Relaxed structures from a DFT study of CHCHCHCC adsorbed on Al-terminated RuAl(100) precovered with 5.6 Cl per nm²

They can include metastable forms and reference structures, such as a clean host or a free molecule. Learned potentials proposed many of the starting structures, and made any amorphous part.

A slab (Al48C5Cl6H3Ru36), relaxed in rev-vdW-DF2 with the first 48 atoms held:
98
Lattice="10.7907 0 0 -4.1503 9.9606 0 0 0 25" pbc="T T F"
Al 0 0 6
Al 4.15 0.83 6
Al 8.3 1.66 6
Al 1.66 2.49 6
Al 5.81 3.32 6
Al -0.83 4.15 6
Al 3.32 4.98 6
Al 7.471 5.81 6
Al 0.83 6.64 6
Al 4.98 7.471 6
Al -1.66 8.3 6
Al 2.49 9.131 6
Ru 2.075 0.415 7.496
Ru 6.225 1.245 7.496
Ru -0.415 2.075 7.496
Ru 3.735 2.905 7.496
Ru 7.886 3.735 7.496
Ru 1.245 4.565 7.496
Ru 5.395 5.395 7.496
Ru -1.245 6.225 7.496
Ru 2.905 7.056 7.496
Ru 7.055 7.886 7.496
Ru 0.415 8.716 7.496
Ru 4.565 9.546 7.496
Al 0 0 8.993
Al 4.15 0.83 8.993
Al 8.3 1.66 8.993
Al 1.66 2.49 8.993
Al 5.81 3.32 8.993
Al -0.83 4.15 8.993
Al 3.32 4.98 8.993
Al 7.471 5.81 8.993
Al 0.83 6.64 8.993
Al 4.98 7.471 8.993
Al -1.66 8.3 8.993
Al 2.49 9.131 8.993
Ru 2.075 0.415 10.489
Ru 6.225 1.245 10.489
Ru -0.415 2.075 10.489
Ru 3.735 2.905 10.489
Ru 7.886 3.735 10.489
Ru 1.245 4.565 10.489
Ru 5.395 5.395 10.489
Ru -1.245 6.225 10.489
Ru 2.905 7.056 10.489
Ru 7.055 7.886 10.489
Ru 0.415 8.716 10.489
Ru 4.565 9.546 10.489
Al 10.768 0.02 11.973
Al 4.14 0.856 11.979
Al 8.3 1.645 11.969
Al 1.687 2.501 11.998
Al 5.795 3.292 11.978
Al -0.829 4.167 11.982
Al 3.255 4.966 11.982
Al 7.487 5.815 11.964
Al 0.851 6.62 12.013
Al 4.976 7.47 11.963
Al -1.621 8.296 11.974
Al 2.495 9.124 11.968
Ru 5.351 5.374 13.437
Ru 7.085 7.926 13.44
Ru 2.062 0.383 13.501
Ru 6.234 1.229 13.487
Ru -0.432 2.082 13.476
Ru 7.881 3.767 13.493
Ru -1.267 6.24 13.533
Ru 0.466 8.704 13.508
Ru 4.544 9.447 13.538
Ru 1.178 4.534 13.58
Ru 3.742 3.033 13.694
Ru 2.989 6.986 13.672
Al 4.142 0.824 14.746
Al 8.339 1.616 14.758
C 3.991 5.842 14.834
Al 10.752 0.036 14.934
Al 1.581 2.336 14.881
Al 6.023 3.187 14.933
Al 7.441 5.875 14.879
Al 0.749 6.686 14.902
Al -0.901 4.146 14.983
Al -1.622 8.317 14.963
Al 2.48 9.193 15.003
Al 5.241 7.517 15.13
C 4.338 4.508 15.267
Al 2.335 4.683 15.706
C 5.148 4.212 16.508
C 6.225 6.507 16.601
Cl 10.411 0.114 17.085
Cl 2.02 2.852 17.113
Cl -1.339 4.049 17.12
C 5.956 5.227 17.101
Cl 1.536 6.243 17.118
Cl -1.383 8.387 17.122
Cl 2.503 9.574 17.145
H 4.774 3.419 17.167
H 6.885 7.103 17.248
H 6.471 4.913 18.019

A slab (Al48C5Cl6H3Ru36), relaxed in rev-vdW-DF2 with the first 48 atoms held:
98
Lattice="10.7907 0 0 -4.1503 9.9606 0 0 0 25" pbc="T T F"
Al 0 0 6
Al 4.15 0.83 6
Al 8.3 1.66 6
Al 1.66 2.49 6
Al 5.81 3.32 6
Al -0.83 4.15 6
Al 3.32 4.98 6
Al 7.471 5.81 6
Al 0.83 6.64 6
Al 4.98 7.471 6
Al -1.66 8.3 6
Al 2.49 9.131 6
Ru 2.075 0.415 7.496
Ru 6.225 1.245 7.496
Ru -0.415 2.075 7.496
Ru 3.735 2.905 7.496
Ru 7.886 3.735 7.496
Ru 1.245 4.565 7.496
Ru 5.395 5.395 7.496
Ru -1.245 6.225 7.496
Ru 2.905 7.056 7.496
Ru 7.055 7.886 7.496
Ru 0.415 8.716 7.496
Ru 4.565 9.546 7.496
Al 0 0 8.993
Al 4.15 0.83 8.993
Al 8.3 1.66 8.993
Al 1.66 2.49 8.993
Al 5.81 3.32 8.993
Al -0.83 4.15 8.993
Al 3.32 4.98 8.993
Al 7.471 5.81 8.993
Al 0.83 6.64 8.993
Al 4.98 7.471 8.993
Al -1.66 8.3 8.993
Al 2.49 9.131 8.993
Ru 2.075 0.415 10.489
Ru 6.225 1.245 10.489
Ru -0.415 2.075 10.489
Ru 3.735 2.905 10.489
Ru 7.886 3.735 10.489
Ru 1.245 4.565 10.489
Ru 5.395 5.395 10.489
Ru -1.245 6.225 10.489
Ru 2.905 7.056 10.489
Ru 7.055 7.886 10.489
Ru 0.415 8.716 10.489
Ru 4.565 9.546 10.489
Al 4.971 7.457 11.943
Al 0.011 0.033 11.955
Al 4.145 0.858 11.998
Al 8.304 1.649 11.982
Al 1.668 2.504 12.011
Al 5.795 3.299 11.974
Al -0.832 4.157 11.993
Al 3.249 4.958 11.983
Al 7.492 5.788 11.959
Al 0.846 6.637 12.018
Al -1.613 8.309 11.98
Al 2.481 9.121 11.959
Ru 5.347 5.368 13.424
Ru 7.084 7.883 13.406
Ru 2.13 0.41 13.516
Ru 6.225 1.238 13.459
Ru -0.463 2.082 13.525
Ru 7.874 3.744 13.523
Ru -1.275 6.243 13.52
Ru 4.567 9.444 13.482
Ru 1.171 4.552 13.587
Ru 0.459 8.732 13.552
Ru 3.731 3.014 13.691
Ru 2.985 6.988 13.659
Al -4.126 9.958 14.71
C 3.966 5.806 14.799
Al 8.308 1.572 14.879
Al 1.569 2.351 14.895
Al 5.996 3.183 14.93
Al 7.434 5.849 14.895
Al 0.738 6.712 14.892
Al 2.518 9.226 14.903
Al 4.184 0.84 14.979
Al -0.911 4.163 14.991
Al -1.654 8.309 14.959
Al 5.231 7.488 15.072
C 4.303 4.481 15.257
Al 2.3 4.724 15.725
C 5.086 4.213 16.51
C 6.14 6.512 16.591
Cl 7.823 0.403 16.857
Cl 4.498 0.824 17.133
Cl 1.874 2.968 17.138
H 4.774 3.364 17.129
Cl -1.381 4.187 17.128
C 5.872 5.234 17.103
Cl 1.575 6.38 17.117
Cl -1.772 8.207 17.128
H 6.796 7.102 17.242
H 6.383 4.933 18.029

A slab (Al48Cl6Ru36), relaxed in rev-vdW-DF2 with the first 48 atoms held:
90
Lattice="10.7907 0 0 -4.1503 9.9606 0 0 0 25" pbc="T T F"
Al 0 0 6
Al 4.15 0.83 6
Al 8.3 1.66 6
Al 1.66 2.49 6
Al 5.81 3.32 6
Al -0.83 4.15 6
Al 3.32 4.98 6
Al 7.471 5.81 6
Al 0.83 6.64 6
Al 4.98 7.471 6
Al -1.66 8.3 6
Al 2.49 9.131 6
Ru 2.075 0.415 7.496
Ru 6.225 1.245 7.496
Ru -0.415 2.075 7.496
Ru 3.735 2.905 7.496
Ru 7.886 3.735 7.496
Ru 1.245 4.565 7.496
Ru 5.395 5.395 7.496
Ru -1.245 6.225 7.496
Ru 2.905 7.056 7.496
Ru 7.055 7.886 7.496
Ru 0.415 8.716 7.496
Ru 4.565 9.546 7.496
Al 0 0 8.993
Al 4.15 0.83 8.993
Al 8.3 1.66 8.993
Al 1.66 2.49 8.993
Al 5.81 3.32 8.993
Al -0.83 4.15 8.993
Al 3.32 4.98 8.993
Al 7.471 5.81 8.993
Al 0.83 6.64 8.993
Al 4.98 7.471 8.993
Al -1.66 8.3 8.993
Al 2.49 9.131 8.993
Ru 2.075 0.415 10.489
Ru 6.225 1.245 10.489
Ru -0.415 2.075 10.489
Ru 3.735 2.905 10.489
Ru 7.886 3.735 10.489
Ru 1.245 4.565 10.489
Ru 5.395 5.395 10.489
Ru -1.245 6.225 10.489
Ru 2.905 7.056 10.489
Ru 7.055 7.886 10.489
Ru 0.415 8.716 10.489
Ru 4.565 9.546 10.489
Al 10.771 0.005 11.984
Al 4.146 0.82 12.002
Al 8.299 1.666 11.98
Al 1.665 2.466 11.977
Al 5.823 3.325 11.972
Al -0.84 4.143 11.983
Al 3.316 5.003 11.981
Al 7.466 5.82 11.988
Al 0.829 6.644 11.994
Al 5.007 7.462 11.971
Al -1.635 8.274 11.995
Al 2.464 9.154 11.985
Ru 2.049 0.357 13.5
Ru -0.38 2.079 13.542
Ru 3.731 2.942 13.478
Ru 7.9 3.742 13.514
Ru 1.225 4.519 13.499
Ru -1.203 6.202 13.542
Ru 2.903 7.103 13.474
Ru 7.092 7.925 13.538
Ru 4.542 9.545 13.492
Ru 6.196 1.238 13.551
Ru 5.367 5.394 13.573
Ru 0.418 8.713 13.588
Al 8.314 1.654 14.793
Al 5.823 3.313 14.79
Al 7.488 5.832 14.785
Al 4.994 7.503 14.779
Al 4.075 0.863 14.908
Al 1.723 2.423 14.897
Al 3.242 5.042 14.893
Al 0.895 6.598 14.916
Al 10.74 0.009 14.992
Al -0.841 4.124 15.003
Al -1.623 8.251 15.017
Al 2.481 9.16 15.01
Cl 2.962 1.745 16.841
Cl 2.183 5.725 16.853
Cl 10.41 0.032 17.128
Cl -1.45 7.939 17.15
Cl -1.05 3.971 17.152
Cl 2.458 9.381 17.162
